Relaxed crystal structures

Ni3RhTe2 (P4mm), relaxed in r2SCAN:
{"group": "P4mm", "cell": {"a": 3.888, "c": 6.104}, "sites": [["Ni", "2c", 0.5, 0, 0], ["Te", "1a", 0, 0, 0.2683], ["Rh", "1a", 0, 0, 0.7042], ["Ni", "1b", 0.5, 0.5, 0.2707], ["Te", "1b", 0.5, 0.5, 0.699]]}

Ni3In2Bi (P6/mmm), relaxed in r2SCAN:
{"group": "P6/mmm", "cell": {"a": 5.319, "c": 8.774}, "sites": [["Ni", "6i", 0.5, 0, 0.2441], ["In", "2c", "1/3", "2/3", 0], ["In", "2e", 0, 0, 0.2312], ["Bi", "2d", "1/3", "2/3", 0.5]]}

Ni3In2Se (R-3m), relaxed in r2SCAN:
{"group": "R-3m", "cell": {"a": 5.202, "c": 28.777}, "sites": [["Ni", "18h", 0.4942, 0.5058, 0.0748], ["In", "6c", 0, 0, 0.0789], ["In", "6c", 0, 0, 0.3322], ["Se", "6c", 0, 0, 0.2004]]}

Ni3SnGe2 (P6/mmm), relaxed in LDA:
{"group": "P6/mmm", "cell": {"a": 5.1, "c": 3.779}, "sites": [["Sn", "1a", 0, 0, 0], ["Ni", "3f", 0.5, 0, 0], ["Ge", "2d", "1/3", "2/3", 0.5]]}

Ni3Ge2Sb (P6/mmm), relaxed in LDA:
{"group": "P6/mmm", "cell": {"a": 5.149, "c": 3.727}, "sites": [["Sb", "1a", 0, 0, 0], ["Ni", "3f", 0.5, 0, 0], ["Ge", "2d", "1/3", "2/3", 0.5]]}

Ni3Ga2Sb (P6/mmm), relaxed in LDA:
{"group": "P6/mmm", "cell": {"a": 5.034, "c": 3.88}, "sites": [["Sb", "1a", 0, 0, 0], ["Ni", "3f", 0.5, 0, 0], ["Ga", "2d", "1/3", "2/3", 0.5]]}

Ni3Sn2Sb (P6/mmm), relaxed in r2SCAN:
{"group": "P6/mmm", "cell": {"a": 5.287, "c": 4.245}, "sites": [["Sb", "1a", 0, 0, 0], ["Ni", "3f", 0.5, 0, 0], ["Sn", "2d", "1/3", "2/3", 0.5]]}

Ni3Sn2Sb (Immm), relaxed in r2SCAN:
{"group": "Immm", "cell": {"a": 5.297, "b": 8.442, "c": 9.136}, "sites": [["Ni", "4g", 0, 0.2616, 0], ["Ni", "8k", 0.25, 0.25, 0.25], ["Sn", "4i", 0, 0, 0.1575], ["Sn", "4j", 0.5, 0, 0.3202], ["Sb", "4h", 0, 0.1849, 0.5]]}

Ni3In2Sb (Immm), relaxed in LDA:
{"group": "Immm", "cell": {"a": 5.125, "b": 8.551, "c": 8.826}, "sites": [["Ni", "4g", 0, 0.2555, 0], ["Ni", "8k", 0.25, 0.25, 0.25], ["In", "4i", 0, 0, 0.1594], ["In", "4j", 0.5, 0, 0.322], ["Sb", "4h", 0, 0.19, 0.5]]}

Ni3In2Sb (P6/mmm), relaxed in r2SCAN:
{"group": "P6/mmm", "cell": {"a": 5.276, "c": 17.061}, "sites": [["Ni", "6i", 0.5, 0, 0.1262], ["Ni", "6i", 0.5, 0, 0.3799], ["In", "2c", "1/3", "2/3", 0], ["In", "2e", 0, 0, 0.1272], ["In", "4h", "1/3", "2/3", 0.2516], ["Sb", "2e", 0, 0, 0.4003], ["Sb", "2d", "1/3", "2/3", 0.5]]}

Ni3In2Sb (P-3m1), relaxed in r2SCAN:
{"group": "P-3m1", "cell": {"a": 5.277, "c": 25.558}, "sites": [["Ni", "6i", 0.4991, 0.5009, 0.0842], ["Ni", "6i", 0.501, 0.499, 0.2529], ["Ni", "6i", 0.5008, 0.4992, 0.4196], ["In", "2d", "1/3", "2/3", -0.0004], ["In", "2c", 0, 0, 0.0838], ["In", "2d", "1/3", "2/3", 0.1689], ["In", "2d", "1/3", "2/3", 0.832], ["In", "2c", 0, 0, 0.2491], ["In", "2d", "1/3", "2/3", 0.3353], ["Sb", "2d", "1/3", "2/3", 0.6652], ["Sb", "2c", 0, 0, 0.4353], ["Sb", "2d", "1/3", "2/3", 0.4998]]}

Ni3In2Sb (P3m1), relaxed in r2SCAN:
{"group": "P3m1", "cell": {"a": 5.279, "c": 25.507}, "sites": [["Ni", "3d", 0.5, 0.5, 0], ["Ni", "3d", 0.5001, 0.4999, 0.1642], ["Ni", "3d", 0.499, 0.501, 0.3338], ["Ni", "3d", 0.4988, 0.5012, 0.4995], ["Ni", "3d", 0.5005, 0.4995, 0.6686], ["Ni", "3d", 0.4999, 0.5001, 0.8387], ["Sb", "1a", 0, 0, 0.0223], ["Sb", "1b", "1/3", "2/3", 0.0845], ["Sb", "1c", "2/3", "1/3", 0.0844], ["Sb", "1b", "1/3", "2/3", 0.9183], ["Sb", "1c", "2/3", "1/3", 0.9183], ["Sb", "1b", "1/3", "2/3", 0.4167], ["In", "1c", "2/3", "1/3", 0.4167], ["In", "1a", 0, 0, 0.1622], ["In", "1a", 0, 0, 0.3297], ["In", "1a", 0, 0, 0.5033], ["In", "1a", 0, 0, 0.6685], ["In", "1a", 0, 0, 0.8307], ["In", "1b", "1/3", "2/3", 0.2491], ["In", "1c", "2/3", "1/3", 0.2496], ["In", "1b", "1/3", "2/3", 0.5844], ["In", "1c", "2/3", "1/3", 0.5836], ["In", "1b", "1/3", "2/3", 0.7529], ["In", "1c", "2/3", "1/3", 0.7531]]}

Ni3In2Sb (P3m1), relaxed in LDA:
{"group": "P3m1", "cell": {"a": 5.193, "c": 25.14}, "sites": [["Ni", "3d", 0.5, 0.5, 0], ["Ni", "3d", 0.5001, 0.4999, 0.1651], ["Ni", "3d", 0.4992, 0.5008, 0.3342], ["Ni", "3d", 0.4991, 0.5009, 0.4997], ["Ni", "3d", 0.5004, 0.4996, 0.6684], ["Ni", "3d", 0.5, 0.5, 0.838], ["Sb", "1a", 0, 0, 0.023], ["Sb", "1b", "1/3", "2/3", 0.0848], ["Sb", "1c", "2/3", "1/3", 0.0848], ["Sb", "1b", "1/3", "2/3", 0.9181], ["Sb", "1c", "2/3", "1/3", 0.9181], ["Sb", "1b", "1/3", "2/3", 0.417], ["In", "1c", "2/3", "1/3", 0.417], ["In", "1a", 0, 0, 0.1625], ["In", "1a", 0, 0, 0.3301], ["In", "1a", 0, 0, 0.5036], ["In", "1a", 0, 0, 0.6683], ["In", "1a", 0, 0, 0.8299], ["In", "1b", "1/3", "2/3", 0.2497], ["In", "1c", "2/3", "1/3", 0.2501], ["In", "1b", "1/3", "2/3", 0.5844], ["In", "1c", "2/3", "1/3", 0.5838], ["In", "1b", "1/3", "2/3", 0.7524], ["In", "1c", "2/3", "1/3", 0.7526]]}

Ni3In2Sb (Cmcm), relaxed in r2SCAN:
{"group": "Cmcm", "cell": {"a": 11.915, "b": 6.814, "c": 5.064}, "sites": [["Ni", "4a", 0, 0, 0], ["Ni", "8e", 0.3453, 0, 0], ["In", "8g", 0.1741, 0.1605, 0.25], ["Sb", "4c", 0, 0.6801, 0.25]]}
